Relaxed surfaces of PrNiIn (P-62m)

Miller indices refer to the conventional cell with roughly a = 7.6 Å, c = 3.9 Å. A slab's termination, or an adsorbate's site, needn't be the most stable one. Unless it was free, the lattice is the bulk crystal's, which may come from another functional.

A (11-21) slab (9 In, 9 Ni and 9 Pr atoms), relaxed in RPBE with the first 9 atoms held:
27
Lattice="8.6808 0 0 -1.5312 8.5446 0 0 0 22.5364" pbc="T T F"
In 3.502 4.186 10.562
Ni 5.277 6.306 10.583
Pr 1.41 1.686 11.06
In 6.906 0.434 11.289
In -0.791 6.874 11.289
Pr 6.687 3.693 11.736
Pr 2.456 7.234 11.736
Ni 4.34 1.729 11.974
Ni 0.936 4.577 11.974
In 1.617 1.933 7.771
Ni 3.289 3.931 8.008
In 5.92 4.56 8.372
In 3.444 6.631 8.372
Pr 6.684 7.988 8.418
Pr 4.78 1.427 8.978
Pr 0.562 4.957 8.978
Ni 7.771 2.247 9.189
Ni 0.841 8.045 9.189
Ni 7.112 8.499 13.335
In 5.347 6.39 13.576
Pr 3.26 3.896 13.741
In 2.497 0.531 14.155
In 0.082 2.552 14.155
Pr 5.84 0.885 14.388
Ni 6.353 3.89 14.408
Pr -0.159 5.905 14.388
Ni 2.708 6.939 14.408

A (11-21) slab (9 In, 9 Ni and 9 Pr atoms), relaxed in RPBE with the first 14 atoms held:
27
Lattice="8.6808 0 0 -1.5312 8.5446 0 0 0 22.5364" pbc="T T F"
In 1.617 1.933 6.521
Ni 3.289 3.931 6.758
In 5.92 4.56 7.122
In 3.444 6.631 7.122
Pr 6.684 7.988 7.168
Pr 4.78 1.427 7.728
Pr 0.562 4.957 7.728
Ni 7.771 2.247 7.939
Ni 0.841 8.045 7.939
In 3.502 4.186 9.312
Ni 5.277 6.306 9.333
Pr 1.41 1.686 9.81
In 6.906 0.434 10.039
In -0.791 6.874 10.039
Pr 6.649 3.717 10.399
Pr 2.486 7.201 10.399
Ni 4.351 1.725 10.748
Ni 0.93 4.587 10.748
Ni 7.112 8.5 12.083
In 5.347 6.391 12.301
Pr 3.262 3.898 12.494
In 2.511 0.511 12.849
In 0.06 2.562 12.849
Pr 5.841 0.878 13.13
Ni 6.337 3.884 13.098
Pr -0.166 5.904 13.13
Ni 2.705 6.923 13.098

A (11-21) slab with H added as an adsorbate (1 H, 9 In, 9 Ni and 9 Pr atoms), relaxed in RPBE with the first 14 atoms held:
28
Lattice="8.6808 0 0 -1.5312 8.5446 0 0 0 22.5364" pbc="T T F"
In 1.617 1.933 6.521
Ni 3.289 3.931 6.758
In 5.92 4.56 7.122
In 3.444 6.631 7.122
Pr 6.684 7.988 7.168
Pr 4.78 1.427 7.728
Pr 0.562 4.957 7.728
Ni 7.771 2.247 7.939
Ni 0.841 8.045 7.939
In 3.502 4.186 9.312
Ni 5.277 6.306 9.333
Pr 1.41 1.686 9.81
In 6.906 0.434 10.039
In -0.791 6.874 10.039
Pr 6.667 3.732 10.394
Pr 2.495 7.181 10.397
Ni 4.338 1.708 10.712
Ni 0.918 4.584 10.696
Ni 7.091 8.49 12.086
In 5.357 6.364 12.299
Pr 3.301 3.853 12.562
In 2.48 0.452 12.808
In 0.025 2.553 12.81
Pr 5.786 0.893 13.146
Pr -0.197 5.839 13.123
Ni 2.703 6.867 13.079
Ni 6.207 3.805 13.184
H 5.074 3.027 14.106

A (11-21) slab with H added as an adsorbate (1 H, 9 In, 9 Ni and 9 Pr atoms), relaxed in RPBE with the first 15 atoms held:
28
Lattice="8.6808 0 0 -1.5312 8.5446 0 0 0 22.5364" pbc="T T F"
Pr 5.84 0.885 6.899
Ni 6.353 3.89 6.879
Pr -0.159 5.905 6.899
Ni 2.708 6.939 6.879
In 2.497 0.531 7.131
In 0.082 2.552 7.131
Pr 3.26 3.896 7.545
In 5.347 6.39 7.711
Ni 7.112 8.499 7.951
Ni 4.34 1.729 9.312
Ni 0.936 4.577 9.312
Pr 6.687 3.693 9.55
Pr 2.456 7.234 9.55
In 6.906 0.434 9.997
In -0.791 6.874 9.997
Pr 1.404 1.658 10.181
In 3.526 4.217 10.647
Ni 5.319 6.349 10.736
Ni 7.726 2.268 12.091
Pr 4.709 1.398 12.277
Pr 0.566 4.937 12.322
Ni 0.815 7.933 12.261
In 5.901 4.508 12.872
In 3.448 6.593 12.892
Pr 6.649 7.959 12.903
Ni 3.277 3.873 13.2
H 0.067 7.006 13.422
In 1.582 1.908 13.485

A (11-21) slab with H added as an adsorbate (1 H, 9 In, 9 Ni and 9 Pr atoms), relaxed in RPBE with the first 14 atoms held:
28
Lattice="8.6808 0 0 -1.5312 8.5446 0 0 0 22.5364" pbc="T T F"
In 1.617 1.933 6.521
Ni 3.289 3.931 6.758
In 5.92 4.56 7.122
In 3.444 6.631 7.122
Pr 6.684 7.988 7.168
Pr 4.78 1.427 7.728
Pr 0.562 4.957 7.728
Ni 7.771 2.247 7.939
Ni 0.841 8.045 7.939
In 3.502 4.186 9.312
Ni 5.277 6.306 9.333
Pr 1.41 1.686 9.81
In 6.906 0.434 10.039
In -0.791 6.874 10.039
Pr 6.653 3.699 10.386
Pr 2.468 7.2 10.384
Ni 4.351 1.713 10.756
Ni 0.918 4.585 10.757
In 5.252 6.277 12.193
Ni 7.07 8.45 12.168
Pr 3.219 3.845 12.503
In 2.512 0.488 12.817
In 0.037 2.558 12.819
Pr 5.861 0.802 13.139
Ni 6.291 3.844 13.08
Pr -0.245 5.913 13.14
Ni 2.673 6.87 13.079
H 6.544 7.816 13.514

A (11-21) slab with N added as an adsorbate (9 In, 1 N, 9 Ni and 9 Pr atoms), relaxed in RPBE with the first 14 atoms held:
28
Lattice="8.6808 0 0 -1.5312 8.5446 0 0 0 22.5364" pbc="T T F"
In 1.617 1.933 6.521
Ni 3.289 3.931 6.758
In 5.92 4.56 7.122
In 3.444 6.631 7.122
Pr 6.684 7.988 7.168
Pr 4.78 1.427 7.728
Pr 0.562 4.957 7.728
Ni 7.771 2.247 7.939
Ni 0.841 8.045 7.939
In 3.502 4.186 9.312
Ni 5.277 6.306 9.333
Pr 1.41 1.686 9.81
In 6.906 0.434 10.039
In -0.791 6.874 10.039
Pr 6.66 3.733 10.411
Pr 2.517 7.245 10.379
Ni 0.928 4.614 10.695
Ni 4.423 1.754 10.757
Ni 8.651 0.02 12.06
N 5.188 2.739 12.301
In 5.39 6.433 12.3
Pr 3.256 3.991 12.604
In 2.502 0.558 12.877
In 0.123 2.625 12.874
Ni 6.41 3.987 13.125
Pr -0.107 5.961 13.128
Ni 2.684 7.036 13.09
Pr 5.962 0.877 13.349

A (11-21) slab with N added as an adsorbate (9 In, 1 N, 9 Ni and 9 Pr atoms), relaxed in RPBE with the first 15 atoms held:
28
Lattice="8.6808 0 0 -1.5312 8.5446 0 0 0 22.5364" pbc="T T F"
Pr 5.84 0.885 6.899
Ni 6.353 3.89 6.879
Pr -0.159 5.905 6.899
Ni 2.708 6.939 6.879
In 2.497 0.531 7.131
In 0.082 2.552 7.131
Pr 3.26 3.896 7.545
In 5.347 6.39 7.711
Ni 7.112 8.499 7.951
Ni 4.34 1.729 9.312
Ni 0.936 4.577 9.312
Pr 6.687 3.693 9.55
Pr 2.456 7.234 9.55
In 6.906 0.434 9.997
In -0.791 6.874 9.997
Pr 1.422 1.693 10.281
In 3.555 4.236 10.673
Ni 5.361 6.375 10.754
Ni 1.075 7.629 12.009
Ni 7.622 2.362 12.126
Pr 0.538 4.905 12.231
Pr 4.415 1.478 12.417
N 1.984 0.734 12.503
In 3.52 6.676 12.798
In 5.912 4.597 12.9
Pr 6.895 8.194 12.926
Ni 3.28 4.035 13.297
In 1.339 2.351 13.979

A (11-21) slab with O added as an adsorbate (9 In, 9 Ni, 1 O and 9 Pr atoms), relaxed in RPBE with the first 14 atoms held:
28
Lattice="8.6808 0 0 -1.5312 8.5446 0 0 0 22.5364" pbc="T T F"
In 1.617 1.933 6.521
Ni 3.289 3.931 6.758
In 5.92 4.56 7.122
In 3.444 6.631 7.122
Pr 6.684 7.988 7.168
Pr 4.78 1.427 7.728
Pr 0.562 4.957 7.728
Ni 7.771 2.247 7.939
Ni 0.841 8.045 7.939
In 3.502 4.186 9.312
Ni 5.277 6.306 9.333
Pr 1.41 1.686 9.81
In 6.906 0.434 10.039
In -0.791 6.874 10.039
Pr 6.652 3.741 10.406
Pr 2.51 7.163 10.381
Ni 4.312 1.663 10.629
Ni 0.911 4.592 10.654
Ni 7.076 8.482 12.083
In 5.359 6.354 12.272
In 2.454 0.408 12.727
Pr 3.317 3.792 12.694
In 0.016 2.552 12.78
Pr -0.164 5.846 13.136
Ni 2.664 6.856 13.082
Pr 5.744 0.92 13.228
Ni 6.321 3.925 13.178
O 4.923 2.874 13.999

A (11-21) slab with O added as an adsorbate (9 In, 9 Ni, 1 O and 9 Pr atoms), relaxed in RPBE with the first 15 atoms held:
28
Lattice="8.6808 0 0 -1.5312 8.5446 0 0 0 22.5364" pbc="T T F"
Pr 5.84 0.885 6.899
Ni 6.353 3.89 6.879
Pr -0.159 5.905 6.899
Ni 2.708 6.939 6.879
In 2.497 0.531 7.131
In 0.082 2.552 7.131
Pr 3.26 3.896 7.545
In 5.347 6.39 7.711
Ni 7.112 8.499 7.951
Ni 4.34 1.729 9.312
Ni 0.936 4.577 9.312
Pr 6.687 3.693 9.55
Pr 2.456 7.234 9.55
In 6.906 0.434 9.997
In -0.791 6.874 9.997
Pr 1.385 1.689 10.169
In 3.481 4.253 10.654
Ni 5.297 6.331 10.719
Ni 7.761 2.362 12.041
Ni 0.948 8.156 12.009
Pr 4.788 1.447 12.26
Pr 0.507 5.037 12.49
In 3.485 6.649 12.841
Pr 6.728 7.833 13.005
In 5.955 4.405 13.062
Ni 3.32 3.964 13.218
In 1.631 1.962 13.406
O 7.507 5.893 13.789

A (11-21) slab with O added as an adsorbate (9 In, 9 Ni, 1 O and 9 Pr atoms), relaxed in RPBE with the first 15 atoms held:
28
Lattice="8.6808 0 0 -1.5312 8.5446 0 0 0 22.5364" pbc="T T F"
Pr 5.84 0.885 6.899
Ni 6.353 3.89 6.879
Pr -0.159 5.905 6.899
Ni 2.708 6.939 6.879
In 2.497 0.531 7.131
In 0.082 2.552 7.131
Pr 3.26 3.896 7.545
In 5.347 6.39 7.711
Ni 7.112 8.499 7.951
Ni 4.34 1.729 9.312
Ni 0.936 4.577 9.312
Pr 6.687 3.693 9.55
Pr 2.456 7.234 9.55
In 6.906 0.434 9.997
In -0.791 6.874 9.997
Pr 1.397 1.658 10.192
In 3.547 4.177 10.647
Ni 5.29 6.378 10.754
Ni 0.914 7.971 12.092
Ni 7.752 2.27 12.222
Pr 0.515 4.825 12.252
Pr 4.82 1.379 12.474
In 3.315 6.536 12.817
In 5.839 4.577 12.872
Pr 6.59 7.918 13.034
Ni 3.216 3.874 13.202
O 6.753 1.022 13.545
In 1.632 1.84 13.459
